Relaxed point defects in ZrTa2C (Cmmm)

Each is one defect in a periodic cell, named by the atoms that it adds and removes. Nearby atoms may have rearranged, and its site needn't be the most stable one. Unless it was free, the lattice is the bulk crystal's, which may come from another functional.

One interstitial Be atom (BeC16Ta32Zr16), relaxed in r2SCAN with the lattice free:
65
Lattice="0.0158 8.7325 -6.2057 -0.0158 -8.7325 -6.2057 -9.7093 -0.0175 6.2057" pbc="T T T"
C -2.43 -0.024 -9.304
Ta -0.125 -5.864 -7.989
Ta -2.414 -1.501 -7.753
Ta -2.4 1.481 -7.764
Zr -2.429 -4.419 -6.21
C -7.246 -0.001 -6.21
Zr -4.831 -0.004 -6.21
C -2.417 -0.01 -6.21
C -4.812 4.356 -6.21
Zr -2.406 4.38 -6.21
Ta -4.886 -5.86 -4.656
Ta -4.846 -2.897 -4.664
Ta -7.268 -1.482 -4.664
Ta -2.414 -1.501 -4.667
Ta -2.4 1.481 -4.656
Ta -4.818 2.881 -4.65
Ta -4.828 5.851 -4.657
Ta -2.409 7.242 -4.663
Ta -2.493 -7.28 -4.642
Ta -7.219 1.45 -4.601
Ta -0.125 -5.864 -4.431
Zr -7.277 -4.367 -3.115
C -4.859 -4.369 -3.11
Zr -2.449 -4.359 -3.091
Zr -9.707 -0.035 -3.099
C -7.278 -0.042 -3.08
Zr -4.846 -0.025 -3.104
C -2.43 -0.024 -3.116
Zr -7.261 4.366 -3.099
C -4.844 4.364 -3.104
Zr -2.434 4.374 -3.123
Zr -4.83 8.708 -3.11
C -9.691 4.407 -3.037
Ta -7.235 -7.283 -1.613
Ta -4.834 -5.852 -1.564
Ta -4.843 -2.882 -1.557
Ta -2.425 -1.491 -1.551
Ta -2.477 1.453 -1.572
Ta -4.87 2.872 -1.558
Ta -7.252 7.251 -1.55
Ta -9.71 -2.961 -1.523
Ta -7.281 -1.515 -1.55
Ta -7.289 1.465 -1.538
Ta -9.694 2.883 -1.496
Ta -4.83 5.836 -1.55
Ta -9.691 5.878 -1.543
Zr -9.719 -8.677 -0.004
Be -8.567 -6.244 -0.004
C -9.642 -4.573 -0.004
Zr -7.21 -4.302 -0.004
Zr -9.704 -0.039 -0.004
C -7.278 -0.033 -0.004
Zr -4.864 -0.024 -0.004
C -2.428 -0.002 -0.004
C -4.836 4.349 -0.004
C -9.691 4.408 -0.004
Zr -7.259 4.376 -0.004
Ta -9.71 -2.961 1.515
Ta -7.281 -1.515 1.541
Ta -7.289 1.465 1.53
Ta -9.694 2.883 1.487
Ta -9.691 5.878 1.534
C -9.691 4.407 3.029
Zr -9.707 -0.035 3.091
C -7.278 -0.042 3.072
